Relaxed structures from a DFT study of HfCl4 adsorbed on bare monoclinic HfO2(-111)

They can include metastable forms and reference structures, such as a clean host or a free molecule. Learned potentials proposed many of the starting structures, and made any amorphous part.

A slab (Cl4Hf37O72), relaxed in r2SCAN+rVV10 with the first 36 atoms held:
113
Lattice="11.8704 0 0 -4.9449 11.0328 0 0 0 30" pbc="T T F"
O 7.925 3.174 5
O 2.319 6.852 5
O -3.286 10.529 5
O 10.59 0.415 5.448
O 4.985 4.093 5.448
O -0.62 7.771 5.448
O 4.385 0.5 5.553
O -1.22 4.177 5.553
O 5.045 7.855 5.553
O 8.164 0.628 5.949
Hf 9.442 2.306 5.904
O 2.559 4.306 5.949
Hf 3.837 5.984 5.904
O -3.046 7.983 5.949
Hf -1.768 9.662 5.904
O 1.771 1.988 6.135
O 8.036 5.665 6.135
O 2.431 9.343 6.135
Hf 3.791 2.556 6.16
Hf -1.815 6.234 6.16
Hf 4.451 9.911 6.16
Hf 6.25 0.095 6.445
Hf 0.579 0.316 6.425
Hf 0.645 3.773 6.445
Hf 6.844 3.994 6.425
Hf 6.91 7.45 6.445
Hf 1.239 7.671 6.425
O 5.826 2.099 6.943
O 0.221 5.776 6.943
O 6.486 9.454 6.943
O -0.571 2.208 7.154
O 5.695 5.886 7.154
O 0.089 9.564 7.154
O 8.513 3.061 7.492
O 2.908 6.738 7.492
O -2.697 10.416 7.492
O 3.737 2.897 8.13
O -1.877 6.565 8.129
O 4.398 10.246 8.13
O 6.633 0.18 8.503
O 1.029 3.856 8.496
O 7.303 7.541 8.5
O 0.222 0.252 8.733
O 6.496 3.94 8.735
O 0.885 7.624 8.728
Hf 5.471 2.032 9.049
Hf -0.112 5.704 9.033
Hf 6.15 9.371 9.044
O 4.217 0.423 9.216
Hf -0.305 2.237 9.245
O -1.389 4.101 9.215
O 4.872 7.783 9.181
Hf 5.991 5.926 9.271
Hf 0.376 9.597 9.289
Hf 8.534 3.529 9.497
Hf 2.927 7.212 9.505
Hf -2.665 10.848 9.477
O 9.635 1.657 9.554
O 4.057 5.362 9.574
O -1.572 9.026 9.551
Hf 8.366 0.066 9.738
Hf 2.787 3.801 9.742
Hf -2.847 7.438 9.762
O 1.766 1.829 9.991
O 2.418 9.191 10.047
O 8.041 5.5 10.053
O 7.219 1.917 10.294
O 1.625 5.61 10.269
O -3.977 9.28 10.316
O -1.095 6.596 10.611
O 5.139 10.197 10.638
O 4.511 2.897 10.65
O -0.285 2.644 11.284
O 6.051 6.474 11.257
O 0.391 10.011 11.323
O 8.874 3.522 11.622
O 3.189 7.247 11.628
O -2.346 10.97 11.63
O 2.411 3.682 11.806
O 3.078 11.024 11.84
O -3.191 7.357 11.854
Hf 1.44 1.698 12.081
Hf 7.581 1.971 12.344
Hf 2.084 9.084 12.335
O 0.169 0.154 12.402
Hf 7.686 5.483 12.351
Hf 2.011 5.655 12.408
Hf -3.564 9.388 12.422
O 6.52 3.782 12.572
O 0.03 5.035 12.589
Hf -1.126 6.848 12.581
Hf 5.124 10.578 12.6
Hf 4.514 3.293 12.665
O 0.884 7.403 12.695
O 5.638 1.45 12.826
Hf -1.244 3.459 12.823
Hf 5.099 7.172 12.851
O 6.4 8.876 12.908
O 4.016 5.298 13.04
Hf -0.504 10.731 12.967
O -1.605 8.85 13.071
O 9.492 1.589 13.24
O -2.331 5.306 13.328
O 3.947 9.019 13.297
O 3.101 1.839 13.363
O 0.5 2.544 13.823
O 6.61 6.285 13.758
O 1.038 9.915 13.8
Cl -2.861 10.774 14.888
Cl 1.751 4.997 15.041
Hf 2.055 2.487 15.064
Cl 4.473 3.164 15.427
Cl 1.3 2.111 17.24

A slab (Cl4Hf37O72), relaxed in r2SCAN+rVV10 with the first 36 atoms held:
113
Lattice="11.8704 0 0 -4.9449 11.0328 0 0 0 30" pbc="T T F"
O 7.925 3.174 5
O 2.319 6.852 5
O -3.286 10.529 5
O 10.59 0.415 5.448
O 4.985 4.093 5.448
O -0.62 7.771 5.448
O 4.385 0.5 5.553
O -1.22 4.177 5.553
O 5.045 7.855 5.553
O 8.164 0.628 5.949
Hf 9.442 2.306 5.904
O 2.559 4.306 5.949
Hf 3.837 5.984 5.904
O -3.046 7.983 5.949
Hf -1.768 9.662 5.904
O 1.771 1.988 6.135
O 8.036 5.665 6.135
O 2.431 9.343 6.135
Hf 3.791 2.556 6.16
Hf -1.815 6.234 6.16
Hf 4.451 9.911 6.16
Hf 6.25 0.095 6.445
Hf 0.579 0.316 6.425
Hf 0.645 3.773 6.445
Hf 6.844 3.994 6.425
Hf 6.91 7.45 6.445
Hf 1.239 7.671 6.425
O 5.826 2.099 6.943
O 0.221 5.776 6.943
O 6.486 9.454 6.943
O -0.571 2.208 7.154
O 5.695 5.886 7.154
O 0.089 9.564 7.154
O 8.513 3.061 7.492
O 2.908 6.738 7.492
O -2.697 10.416 7.492
O 3.731 2.888 8.134
O -1.861 6.559 8.125
O 4.387 10.25 8.133
O 6.638 0.181 8.501
O 1.033 3.859 8.503
O 7.294 7.53 8.495
O 0.223 0.266 8.73
O 6.492 3.943 8.738
O 0.892 7.613 8.735
Hf -0.113 5.69 9.033
Hf 6.138 9.387 9.025
Hf 5.49 2.027 9.058
O 4.218 0.43 9.21
O -1.397 4.105 9.217
O 4.878 7.784 9.214
Hf -0.286 2.245 9.276
Hf 5.964 5.925 9.293
Hf 0.382 9.595 9.268
Hf 8.527 3.489 9.482
Hf 2.934 7.216 9.498
O -1.565 9.022 9.539
Hf -2.672 10.893 9.494
O 9.64 1.669 9.562
O 4.029 5.355 9.561
Hf -2.823 7.453 9.705
Hf 8.352 0.095 9.77
Hf 2.785 3.743 9.757
O 8.056 5.499 10.013
O 2.43 9.194 10.049
O 1.754 1.831 10.051
O 7.214 1.926 10.31
O 1.628 5.596 10.294
O -3.994 9.264 10.262
O 4.521 2.907 10.65
O -1.071 6.574 10.63
O 5.17 10.25 10.631
O -0.277 2.726 11.284
O 6.02 6.348 11.318
O 0.382 10.025 11.275
O 8.728 3.564 11.648
O 3.258 7.257 11.638
O -2.388 10.867 11.581
O -3.169 7.337 11.788
O 8.004 0.02 11.857
O 2.403 3.646 11.856
Hf 7.777 5.425 12.151
Hf 1.387 1.745 12.33
Hf 2.023 5.664 12.328
Hf 2.062 9.152 12.345
Hf -3.591 9.325 12.317
Hf 7.625 2 12.493
O 0.24 0.062 12.64
Hf -1.105 6.898 12.599
O 0.909 7.454 12.623
Hf 5.145 10.569 12.592
O 5.673 1.461 12.735
Hf 4.396 3.161 12.676
O 0.119 5.141 12.849
O 6.368 8.763 12.818
Hf -1.17 3.45 12.905
O 6.428 3.899 12.881
Hf 5 7.21 12.912
Hf -0.543 10.806 12.855
O 9.622 1.522 13.067
O 3.958 5.239 13.075
O -2.314 5.364 13.249
O -1.73 8.921 13.205
O 3.217 1.572 13.268
O 3.933 9.054 13.286
O 0.344 2.587 13.776
O 6.807 6.263 13.78
O 0.987 9.967 13.766
Cl 7.969 2.882 15.002
Hf 6.279 4.852 15.006
Cl 4.481 3.255 15.393
Cl 4.584 6.784 15.467
Cl 7.364 5.408 16.993

A slab (Cl4Hf37O72), relaxed in r2SCAN+rVV10 with the first 36 atoms held:
113
Lattice="11.8704 0 0 -4.9449 11.0328 0 0 0 30" pbc="T T F"
O 7.925 3.174 5
O 2.319 6.852 5
O -3.286 10.529 5
O 10.59 0.415 5.448
O 4.985 4.093 5.448
O -0.62 7.771 5.448
O 4.385 0.5 5.553
O -1.22 4.177 5.553
O 5.045 7.855 5.553
O 8.164 0.628 5.949
Hf 9.442 2.306 5.904
O 2.559 4.306 5.949
Hf 3.837 5.984 5.904
O -3.046 7.983 5.949
Hf -1.768 9.662 5.904
O 1.771 1.988 6.135
O 8.036 5.665 6.135
O 2.431 9.343 6.135
Hf 3.791 2.556 6.16
Hf -1.815 6.234 6.16
Hf 4.451 9.911 6.16
Hf 6.25 0.095 6.445
Hf 0.579 0.316 6.425
Hf 0.645 3.773 6.445
Hf 6.844 3.994 6.425
Hf 6.91 7.45 6.445
Hf 1.239 7.671 6.425
O 5.826 2.099 6.943
O 0.221 5.776 6.943
O 6.486 9.454 6.943
O -0.571 2.208 7.154
O 5.695 5.886 7.154
O 0.089 9.564 7.154
O 8.513 3.061 7.492
O 2.908 6.738 7.492
O -2.697 10.416 7.492
O 3.741 2.891 8.126
O -1.873 6.574 8.133
O 4.398 10.259 8.128
O 6.64 0.184 8.5
O 1.031 3.855 8.497
O 7.301 7.539 8.5
O 0.226 0.269 8.741
O 6.495 3.941 8.731
O 0.885 7.622 8.732
Hf 5.49 2.018 9.03
Hf -0.123 5.709 9.028
Hf 6.148 9.383 9.05
O 4.211 0.429 9.194
O -1.391 4.107 9.195
O 4.873 7.783 9.175
Hf -0.298 2.252 9.299
Hf 5.984 5.925 9.268
Hf 0.377 9.603 9.278
Hf 8.539 3.544 9.493
Hf 2.935 7.221 9.497
Hf -2.675 10.856 9.482
O 9.647 1.677 9.596
O 4.042 5.349 9.562
O -1.563 9.024 9.568
Hf 8.384 0.066 9.75
Hf 2.779 3.779 9.716
Hf -2.85 7.447 9.761
O 1.782 1.825 10.026
O 8.029 5.519 10.043
O 2.416 9.193 10.045
O 7.232 1.928 10.285
O 1.611 5.594 10.269
O -3.985 9.283 10.296
O 4.525 2.889 10.629
O -1.093 6.56 10.643
O 5.136 10.199 10.636
O -0.217 2.766 11.321
O 6.002 6.417 11.268
O 0.406 10.106 11.283
O 8.872 3.594 11.627
O 3.224 7.213 11.593
O -2.378 10.934 11.624
O 2.434 3.673 11.799
O -3.197 7.39 11.842
O 3.082 11.03 11.852
Hf 1.518 1.716 12.161
Hf 7.624 2.004 12.32
Hf 7.667 5.498 12.335
Hf 2.01 5.66 12.324
Hf 2.07 9.122 12.334
O 0.157 0.176 12.429
Hf -3.599 9.388 12.423
Hf 4.495 3.243 12.594
O 6.51 3.8 12.575
Hf -1.122 6.919 12.604
O 0.893 7.441 12.607
Hf 5.104 10.564 12.643
O 6.359 8.838 12.829
O 5.733 1.487 12.873
Hf -1.27 3.537 12.883
O 0.121 5.1 12.908
Hf 5.066 7.159 12.862
Hf -0.504 10.823 12.9
O 9.549 1.614 13.113
O -1.626 8.905 13.118
O 3.875 5.265 13.209
O 3.301 1.713 13.25
O -2.333 5.388 13.272
O 3.905 8.972 13.28
O 0.477 2.474 13.826
O 6.586 6.283 13.764
O 1.011 9.943 13.775
Cl -3.272 10.616 14.94
Hf 0 1.474 15.383
Cl 5.278 10.734 15.437
Cl 10.172 3.284 15.584
Cl 1.156 2.101 17.29
